Relaxed crystal structures

Dy3P2Se (P-3m1), relaxed in r2SCAN:
{"group": "P-3m1", "cell": {"a": 4.014, "c": 9.911}, "sites": [["Dy", "1a", 0, 0, 0], ["Dy", "2d", "1/3", "2/3", 0.3149], ["P", "2d", "1/3", "2/3", 0.8349], ["Se", "1b", 0, 0, 0.5]]}
